Relaxed structures: Pnma YScO3(100) on F-43m SiC(110)

1 cell of YScO3(100) on 3 of SiC(110), with [001] along [1-1-2]; the film is strained by −1.6% and −4.5% in the plane and +2.3% along its normal. The learned potential PET-MAD placed the film on the substrate, for up to three pairs of terminations. DFT then relaxed up to 6 Å on each side of the interface, with the rest of the substrate held and the rest of the film rigid, and the same atoms of each slab alone.

The strained slab of Pnma YScO3(100) alone (42 O, 14 Sc and 14 Y atoms), relaxed in r2SCAN+rVV10:
70
Lattice="3.0762 4.3503 0 -6.1523 4.3503 0 0 0 33.6" pbc="T T F"
O 0.303 4.625 7.207
O -2.519 6.62 7.207
O -2.706 3.362 7.572
Y 1.587 2.907 7.829
Sc -1.718 1.717 8.093
Sc -4.587 3.745 8.094
O -0.255 0.304 8.204
Y -1.56 4.984 8.336
O -0.221 2.785 9.21
O -4.079 5.513 9.21
O 0.6 5.579 9.88
O -1.718 7.218 9.88
Y 0.079 0.777 10.516
O -1.954 4.426 10.586
Sc -0.023 3.92 10.953
Sc -3.074 6.078 10.956
O 1.941 3.409 11.228
Y -3.128 2.767 11.4
O -0.573 2.282 12.083
O -4.438 5.015 12.083
O 0.185 5.006 12.771
O -2.112 6.63 12.769
Y 1.491 2.782 13.456
O -2.665 3.425 13.531
Sc -1.532 1.763 13.876
Sc -4.609 3.938 13.876
O 2.679 4.453 14.22
Y -1.478 5.094 14.294
O -0.17 2.867 14.982
O -4.029 5.595 14.983
O 0.587 5.596 15.694
O -1.71 7.219 15.695
Y 0.061 0.745 16.383
O -1.934 4.453 16.456
Sc 0.008 3.938 16.799
Sc -3.07 6.113 16.799
O 1.95 3.424 17.144
Y -3.124 2.782 17.218
O -0.57 2.28 17.909
O -4.431 5.006 17.906
O 0.185 5.006 18.619
O -2.112 6.63 18.617
Y 1.491 2.782 19.305
O -2.665 3.425 19.38
Sc -1.532 1.763 19.725
Sc -4.609 3.938 19.725
O 2.679 4.453 20.069
Y -1.478 5.094 20.143
O -0.17 2.867 20.83
O -4.029 5.595 20.831
O 0.582 5.593 21.508
O -1.701 7.207 21.508
Y 0.065 0.76 22.203
O -1.927 4.468 22.359
Sc 0.039 3.956 22.643
Sc -3.065 6.15 22.64
O 1.968 3.45 23.014
Y -3.143 2.749 23.076
O -0.583 2.297 23.716
O -4.422 5.011 23.717
O 0.234 5.095 24.38
O -2.055 6.713 24.382
Y 1.578 2.898 25.266
O -2.8 3.233 25.377
Sc -1.342 1.814 25.5
Sc -4.623 4.134 25.5
Y -1.571 4.97 25.758
O 2.725 4.519 26.028
O -0.286 3.258 26.392
O -3.614 5.61 26.392
